Crystal record: KSrHf2O6 (P4/mmm)

This crystal was derived from KSrNb2O6 (P4/mmm; itself a constructed crystal) by replacing Nb by Hf.

Our DFT code relaxed the cell in PBEsol, with our DFT code's soft PAW datasets, plane waves to 420 eV, Gaussian smearing of 0.1 eV. A copy was also relaxed with the hybrid HSE06 (our DFT code), the machine-learned potential SevenNet-0 and OFR2 (VASP).

Computing times, on virtual CPUs of a shared AMD EPYC server
Method | k-points | One run
PBEsol (our DFT code) | 6×6×8 | 31 s on 1 CPU
r2SCAN (our DFT code) | 6×6×8 | 43 s on 1 CPU
OFR2 (VASP) | 6×6×8 | not given
HSE06 (our DFT code) | 6×6×8 | 56 s on 6 CPUs
SevenNet-0 | n/a | under 1 s on 1 CPU
One run is the wall time to compute the 10-atom cell from scratch, at fixed geometry with those k-points, plus any analysis of its bands, orbitals and charges, which differs between methods.

HSE06 tends to make a metal's bands too wide and its moments too large, so a GGA is often nearer to measurement. OFR2 is an orbital-free form of r2SCAN, made for metals, which takes the density's Laplacian in place of the kinetic energy density. The density of states is a broadened average over interpolated bands, and can be 20% or more from the value at the Fermi level itself.

The crystal is tetragonal (P4/mmm). Its primitive cell in extended XYZ format, in Å:
10
Lattice="5.8331 0 0 0 5.8331 0 0 0 4.1178" pbc="T T T"
O 0 2.917 0
O 2.917 0 0
O 1.518 1.518 2.059
O 4.315 4.315 2.059
O 4.315 1.518 2.059
O 1.518 4.315 2.059
K 0 0 0
Sr 2.917 2.917 0
Hf 0 2.917 2.059
Hf 2.917 0 2.059

Property | PBEsol | HSE06 | SevenNet-0 | OFR2
Formation energy (eV/atom) | −2.963 | −2.908 | −2.983 | −3.070
Volume per atom (Å³) | 14.01 | 14.15 | 14.37 | 13.88
Density of states at E_F (states/eV per atom) | 0.61 | 0.45 | n/a | 0.54
Highest phonon at Γ (cm⁻¹) | 775 | 777 | 707 | n/a

It has no band gap in PBEsol, and the states at the Fermi level are mainly O p. It has none in HSE06 either.

At 0 K, PBEsol finds an imaginary vibration in a supercell of 120 atoms, which may only come from too few k-points, though HSE06 finds no imaginary vibration at the zone centre.